Relaxed surfaces of SrMgCu4 (F-43m)

Miller indices refer to the conventional cell with roughly a = 7.3 Å. A slab's termination, or an adsorbate's site, needn't be the most stable one. Unless it was free, the lattice is the bulk crystal's, which may come from another functional.

A (111) slab (16 Cu, 4 Mg and 4 Sr atoms), relaxed in r2SCAN with the first 12 atoms held:
24
Lattice="5.1969 0 0 -2.5984 4.5006 0 0 0 30.7724" pbc="T T F"
Cu 2.598 0.026 11.943
Cu 1.322 2.237 11.943
Cu 3.875 2.237 11.943
Mg 0 0 13.525
Cu 2.598 1.5 14.027
Sr 0 3 14.586
Cu 1.276 0.737 16.186
Cu 3.921 0.737 16.186
Cu 2.598 3.027 16.186
Mg 0 3 17.768
Cu 0 0 18.271
Sr 2.598 1.5 18.829
Cu 0 1.5 7.802
Cu -1.299 3.751 7.802
Cu 1.299 3.751 7.802
Mg 2.598 1.5 8.671
Cu 0 3 9.821
Sr 0 0 10.326
Cu 0 1.466 20.47
Cu -1.329 3.767 20.47
Cu 1.329 3.767 20.47
Mg 2.598 1.5 21.909
Cu 0 3 22.333
Sr 0 0 23.482

A (111) slab (32 Cu, 8 Mg and 8 Sr atoms), relaxed in r2SCAN with the first 26 atoms held:
48
Lattice="5.1969 0 0 0 9.0013 0 0 0 32.3729" pbc="T T F"
Sr 0 3 11.943
Sr 2.598 7.501 11.943
Cu 1.276 0.737 13.544
Cu 3.921 0.737 13.544
Cu 2.598 3.027 13.544
Cu 1.322 5.237 13.544
Cu 3.875 5.237 13.544
Cu 0 7.528 13.544
Mg 0 3 15.126
Mg 2.598 7.501 15.126
Cu 0 0 15.628
Cu 2.598 4.501 15.628
Sr 2.598 1.5 16.186
Sr 0 6.001 16.186
Cu 0 1.527 17.787
Cu 1.276 3.737 17.787
Cu 3.921 3.737 17.787
Cu 2.598 6.027 17.787
Cu 1.322 8.238 17.787
Cu 3.875 8.238 17.787
Mg 2.598 1.5 19.369
Mg 0 6.001 19.369
Cu 0 3 19.871
Cu 2.598 7.501 19.871
Sr 0 0 20.43
Sr 2.598 4.501 20.43
Sr 0 0.075 7.463
Cu 2.598 0.015 9.335
Cu 1.295 2.186 9.386
Cu 3.902 2.186 9.386
Cu 0 4.496 9.368
Cu 1.27 6.822 9.379
Cu 3.927 6.822 9.379
Mg 2.598 4.5 10.111
Mg 0 0.013 10.714
Cu 2.598 1.481 11.432
Cu 0 6.004 11.396
Cu 2.598 0.076 21.917
Cu 1.285 2.286 21.89
Cu 3.912 2.286 21.89
Cu 0 4.468 21.962
Cu 1.337 6.717 22.047
Cu 3.86 6.717 22.047
Mg 2.598 4.545 23.711
Cu 2.598 1.85 23.804
Cu 0 5.796 23.894
Mg 0 2.741 24.219
Sr 2.598 7.924 24.693

A (100) slab (32 Cu, 8 Mg and 8 Sr atoms), relaxed in r2SCAN:
48
Lattice="7.3495 0 0 0 7.3495 0 0 0 30.099" pbc="T T F"
Mg 5.512 1.837 8.179
Sr 3.257 4.092 8.725
Sr 0.418 6.932 8.725
Cu 2.96 1.058 8.941
Cu 0.714 2.616 8.941
Cu 6.291 4.389 8.941
Cu 4.733 6.635 8.941
Cu 4.656 0.981 10.626
Cu 6.369 2.694 10.626
Cu 0.902 4.577 10.576
Cu 2.773 6.448 10.576
Mg 1.837 1.837 11.247
Mg 5.512 5.512 11.247
Cu 2.8 4.549 12.247
Cu 0.875 6.475 12.247
Cu 6.497 0.853 12.297
Cu 4.528 2.822 12.297
Sr 3.678 0.003 13.246
Sr 7.346 3.671 13.246
Cu 0.914 0.892 14.105
Cu 2.761 2.783 14.105
Cu 4.567 4.588 14.105
Cu 6.458 6.436 14.105
Mg 5.512 1.837 15.046
Mg 1.837 5.512 15.053
Cu 2.783 0.914 15.994
Cu 0.892 2.761 15.994
Cu 6.436 4.567 15.994
Cu 4.588 6.458 15.994
Sr 3.671 3.678 16.853
Sr 0.003 7.346 16.853
Cu 0.853 4.528 17.802
Cu 2.822 6.497 17.802
Cu 4.549 0.875 17.852
Cu 6.475 2.8 17.852
Mg 1.837 1.837 18.852
Mg 5.512 5.512 18.852
Cu 6.448 0.902 19.523
Cu 4.577 2.773 19.523
Cu 2.694 4.656 19.473
Cu 0.981 6.369 19.473
Cu 1.058 0.714 21.158
Cu 2.616 2.96 21.158
Cu 4.389 4.733 21.158
Cu 6.635 6.291 21.158
Sr 4.092 0.418 21.374
Sr 6.932 3.257 21.374
Mg 1.837 5.512 21.92

A (311) slab (20 Cu, 5 Mg and 5 Sr atoms), relaxed in r2SCAN with the first 11 atoms held:
30
Lattice="5.1969 0 0 -2.5984 8.618 0 0 0 25.6537" pbc="T T F"
Cu 1.322 2.735 11.043
Cu 3.875 2.735 11.043
Cu 0 7.037 11.004
Mg 2.598 5.484 11.306
Cu 2.598 0.811 12.132
Sr 0 4.701 12.968
Cu 2.598 3.12 13.22
Cu -1.322 7.436 13.259
Cu 1.322 7.436 13.259
Mg 0 1.567 13.522
Cu 2.598 5.512 14.348
Cu 2.598 8.549 8.046
Sr 2.598 3.937 8.157
Mg 2.598 0.512 8.837
Cu 0 2.252 8.969
Cu -1.293 6.626 8.986
Cu 1.293 6.626 8.986
Cu 0 4.649 9.895
Sr 0 0.016 10.827
Sr 2.598 0.773 15.063
Cu 2.598 7.702 15.423
Cu 1.345 3.59 15.475
Cu 3.852 3.59 15.475
Mg 0 6.214 15.861
Cu 0 1.618 16.51
Cu -1.267 8.359 17.411
Cu 1.267 8.359 17.411
Cu 0 3.798 17.456
Mg 2.598 2.2 17.844
Sr 2.598 5.606 17.977

A (110) slab (20 Cu, 5 Mg and 5 Sr atoms), relaxed in r2SCAN:
30
Lattice="5.1969 0 0 0 7.3495 0 0 0 28.3463" pbc="T T F"
Cu 0 2.909 8.056
Sr 0 7.198 8.41
Mg 2.598 2.164 8.834
Cu 1.322 4.566 9.235
Cu 3.875 4.566 9.235
Cu 2.598 6.454 10.287
Cu 0 2.64 10.374
Mg 0 5.643 11.418
Cu 1.302 0.83 11.491
Cu 3.895 0.83 11.491
Sr 2.598 3.647 11.704
Cu 0 2.713 12.932
Cu 2.598 6.46 12.859
Mg 2.598 1.734 14.173
Cu 1.25 4.572 14.173
Cu 3.947 4.572 14.173
Sr 0 7.307 14.173
Cu 0 2.713 15.414
Cu 2.598 6.46 15.487
Sr 2.598 3.647 16.643
Cu 1.302 0.83 16.855
Cu 3.895 0.83 16.855
Mg 0 5.643 16.929
Cu 0 2.64 17.972
Cu 2.598 6.454 18.059
Cu 1.322 4.566 19.112
Cu 3.875 4.566 19.112
Mg 2.598 2.164 19.512
Sr 0 7.198 19.936
Cu 0 2.909 20.291

A (331) slab (28 Cu, 7 Mg and 7 Sr atoms), relaxed in r2SCAN with the first 15 atoms held:
42
Lattice="5.1969 0 0 2.5984 11.3263 0 0 0 26.9733" pbc="T T F"
Cu 1.322 1.475 11.9
Cu 3.875 1.475 11.9
Cu 2.598 7.164 11.871
Mg 2.598 10.134 12.529
Cu 5.197 3.598 12.758
Sr 5.197 8.346 12.95
Cu 2.598 0.011 13.557
Cu 3.921 5.647 13.586
Cu 6.473 5.647 13.586
Mg 2.598 2.981 14.215
Cu 2.598 7.771 14.444
Sr 5.197 1.192 14.637
Cu 5.197 4.183 15.243
Cu 3.875 9.82 15.273
Cu 6.519 9.82 15.273
Sr 5.198 7.337 7.629
Cu 5.197 2.821 7.941
Mg 2.599 2.149 8.538
Cu 1.318 4.673 8.685
Cu 3.879 4.673 8.685
Cu 5.197 10.117 8.869
Sr 2.598 11.318 9.224
Cu 2.598 6.642 9.462
Cu 5.196 2.98 10.292
Cu 3.876 8.603 10.256
Cu 6.519 8.603 10.257
Mg 5.197 6.065 10.702
Cu 5.197 10.802 11.152
Sr 2.598 4.155 11.295
Mg 5.197 7.356 16.015
Cu 2.599 0.53 16.09
Sr 2.599 5.435 16.197
Cu 1.3 2.782 16.891
Cu 3.897 2.783 16.892
Cu 2.598 8.398 16.907
Cu 5.197 4.727 17.77
Mg 5.197 0.666 17.957
Cu 2.599 1.38 18.323
Cu 3.874 6.711 18.398
Cu 6.52 6.711 18.397
Sr 5.197 9.598 18.456
Mg 2.597 4.104 19.008
